Relaxed surfaces of Sc6AsS4 (Cmcm)

Miller indices refer to the conventional cell with roughly a = 3.7 Å, b = 12.0 Å, c = 18.5 Å. A slab's termination, or an adsorbate's site, needn't be the most stable one. Unless it was free, the lattice is the bulk crystal's, which may come from another functional.

A (130) slab with N added as an adsorbate (6 As, 1 N, 24 S and 36 Sc atoms), relaxed in RPBE with the first 38 atoms held:
67
Lattice="8.2544 0 0 0 18.654 0 0 0 23.1049" pbc="T T F"
As 4.647 13.991 6.232
Sc 7.32 13.991 6.571
S 8.102 11.619 6.709
S 8.102 16.362 6.709
Sc 2.33 12.456 6.919
Sc 2.33 15.525 6.919
S 3.172 10.077 7.176
S 3.172 17.904 7.176
Sc 5.597 11.04 7.294
Sc 5.597 16.941 7.294
S 6.418 0.771 7.609
S 6.418 8.556 7.609
Sc 0.684 9.412 7.739
Sc 0.684 18.569 7.739
S 1.486 2.372 8.043
S 1.486 6.955 8.043
Sc 3.96 1.531 8.166
Sc 3.96 7.796 8.166
Sc 7.261 3.001 8.549
Sc 7.261 6.326 8.549
As 4.97 4.664 8.611
Sc 2.208 4.664 8.795
Sc 4.953 13.991 8.985
As 2.222 13.991 9.167
Sc 8.121 12.425 9.422
Sc 8.121 15.556 9.422
S 5.639 11.661 9.679
S 5.639 16.32 9.679
Sc 3.101 11.075 9.819
Sc 3.101 16.906 9.819
S 0.705 10.058 10.118
S 0.705 17.923 10.118
Sc 6.446 0 10.302
Sc 6.446 9.327 10.302
S 3.933 0.731 10.487
S 3.933 8.596 10.487
Sc 1.537 1.748 10.786
Sc 1.537 7.579 10.786
S 7.269 2.34 10.939
S 7.269 6.987 10.939
Sc 4.791 3.089 11.13
Sc 4.791 6.238 11.13
As 2.452 4.664 11.498
Sc 7.966 4.663 11.618
Sc 2.426 13.991 11.801
As 7.929 13.99 12.003
Sc 5.643 12.341 12.053
Sc 5.643 15.64 12.053
Sc 0.682 10.877 12.435
Sc 0.682 17.104 12.435
S 3.151 11.729 12.562
S 3.151 16.252 12.562
Sc 3.949 0.011 12.828
Sc 3.949 9.316 12.828
S 6.49 10.11 12.976
S 6.49 17.87 12.976
Sc 7.324 1.714 13.31
Sc 7.325 7.612 13.311
S 1.482 0.745 13.427
S 1.483 8.582 13.427
S 4.841 2.193 13.771
S 4.842 7.135 13.771
Sc 2.352 3.179 13.917
Sc 2.352 6.148 13.917
Sc 5.231 4.664 14.215
As 8.063 4.666 14.331
N 3.299 4.663 14.819

A (130) slab with N added as an adsorbate (6 As, 1 N, 24 S and 36 Sc atoms), relaxed in RPBE with the first 38 atoms held:
67
Lattice="8.2544 0 0 0 18.654 0 0 0 23.1049" pbc="T T F"
As 4.647 13.991 6.232
Sc 7.32 13.991 6.571
S 8.102 11.619 6.709
S 8.102 16.362 6.709
Sc 2.33 12.456 6.919
Sc 2.33 15.525 6.919
S 3.172 10.077 7.176
S 3.172 17.904 7.176
Sc 5.597 11.04 7.294
Sc 5.597 16.941 7.294
S 6.418 0.771 7.609
S 6.418 8.556 7.609
Sc 0.684 9.412 7.739
Sc 0.684 18.569 7.739
S 1.486 2.372 8.043
S 1.486 6.955 8.043
Sc 3.96 1.531 8.166
Sc 3.96 7.796 8.166
Sc 7.261 3.001 8.549
Sc 7.261 6.326 8.549
As 4.97 4.664 8.611
Sc 2.208 4.664 8.795
Sc 4.953 13.991 8.985
As 2.222 13.991 9.167
Sc 8.121 12.425 9.422
Sc 8.121 15.556 9.422
S 5.639 11.661 9.679
S 5.639 16.32 9.679
Sc 3.101 11.075 9.819
Sc 3.101 16.906 9.819
S 0.705 10.058 10.118
S 0.705 17.923 10.118
Sc 6.446 0 10.302
Sc 6.446 9.327 10.302
S 3.933 0.731 10.487
S 3.933 8.596 10.487
Sc 1.537 1.748 10.786
Sc 1.537 7.579 10.786
S 7.253 2.335 10.927
S 7.253 6.992 10.927
Sc 4.774 3.091 11.188
Sc 4.774 6.236 11.188
As 2.411 4.664 11.437
N 4.645 13.991 11.435
Sc 7.922 4.664 11.618
Sc 2.651 13.991 11.8
Sc 5.625 12.369 12.023
As 7.986 13.991 11.98
Sc 5.625 15.612 12.023
Sc 0.651 10.82 12.447
Sc 0.651 17.161 12.447
S 3.098 11.626 12.683
S 3.098 16.355 12.683
Sc 3.951 0.14 12.875
Sc 3.951 9.187 12.875
S 6.467 10.07 13.023
S 6.467 17.912 13.023
Sc 7.289 1.736 13.315
Sc 7.289 7.591 13.315
S 1.454 0.784 13.417
S 1.454 8.543 13.417
Sc 2.309 3.146 13.693
Sc 2.309 6.181 13.693
S 4.788 2.31 13.909
S 4.788 7.017 13.909
Sc 5.576 4.664 14.05
As 8.245 4.664 14.371

A (130) slab (6 As, 24 S and 36 Sc atoms), relaxed in RPBE with the first 38 atoms held:
66
Lattice="8.2544 0 0 0 18.654 0 0 0 23.1049" pbc="T T F"
As 4.647 13.991 6.232
Sc 7.32 13.991 6.571
S 8.102 11.619 6.709
S 8.102 16.362 6.709
Sc 2.33 12.456 6.919
Sc 2.33 15.525 6.919
S 3.172 10.077 7.176
S 3.172 17.904 7.176
Sc 5.597 11.04 7.294
Sc 5.597 16.941 7.294
S 6.418 0.771 7.609
S 6.418 8.556 7.609
Sc 0.684 9.412 7.739
Sc 0.684 18.569 7.739
S 1.486 2.372 8.043
S 1.486 6.955 8.043
Sc 3.96 1.531 8.166
Sc 3.96 7.796 8.166
Sc 7.261 3.001 8.549
Sc 7.261 6.326 8.549
As 4.97 4.664 8.611
Sc 2.208 4.664 8.795
Sc 4.953 13.991 8.985
As 2.222 13.991 9.167
Sc 8.121 12.425 9.422
Sc 8.121 15.556 9.422
S 5.639 11.661 9.679
S 5.639 16.32 9.679
Sc 3.101 11.075 9.819
Sc 3.101 16.906 9.819
S 0.705 10.058 10.118
S 0.705 17.923 10.118
Sc 6.446 0 10.302
Sc 6.446 9.327 10.302
S 3.933 0.731 10.487
S 3.933 8.596 10.487
Sc 1.537 1.748 10.786
Sc 1.537 7.579 10.786
S 7.254 2.333 10.928
S 7.254 6.994 10.928
Sc 4.771 3.097 11.183
Sc 4.771 6.23 11.183
As 2.414 4.664 11.437
Sc 7.938 4.663 11.614
Sc 2.432 13.991 11.809
As 7.924 13.99 12.001
Sc 5.63 12.333 12.056
Sc 5.63 15.648 12.056
Sc 0.678 10.86 12.438
Sc 0.679 17.121 12.438
S 3.151 11.701 12.565
S 3.151 16.28 12.565
Sc 3.954 0.083 12.866
Sc 3.955 9.244 12.866
S 6.475 10.104 12.995
S 6.475 17.876 12.995
Sc 7.294 1.702 13.309
Sc 7.295 7.624 13.309
S 1.466 0.749 13.429
S 1.466 8.578 13.429
Sc 2.311 3.129 13.684
Sc 2.311 6.198 13.684
S 4.792 2.291 13.894
S 4.792 7.037 13.894
Sc 5.569 4.664 14.037
As 8.244 4.666 14.365
